Relaxed structures: Pt3Sn with Ga on 1 of 5 Sn sites

The cell and atoms relaxed within their starting symmetry. The learned potential PET-MAD chose the sites of any additives.

The crystal (GaPt15Sn4), relaxed in r2SCAN:
{"group": "C2/m", "cell": {"a": 16.972, "b": 5.664, "c": 6.931, "beta": 105.74}, "sites": [["Ga", "2a", 0, 0, 0], ["Pt", "2b", 0, 0.5, 0], ["Pt", "4f", 0.25, 0.25, 0.5], ["Pt", "4i", 0.0986, 0, 0.396], ["Pt", "4i", 0.2002, 0.5, 0.8021], ["Pt", "8j", 0.0494, 0.2472, 0.7038], ["Pt", "8j", 0.1474, 0.2476, 0.0991], ["Sn", "4i", 0.099, 0.5, 0.4022], ["Sn", "4i", 0.2008, 0, 0.8001]]}
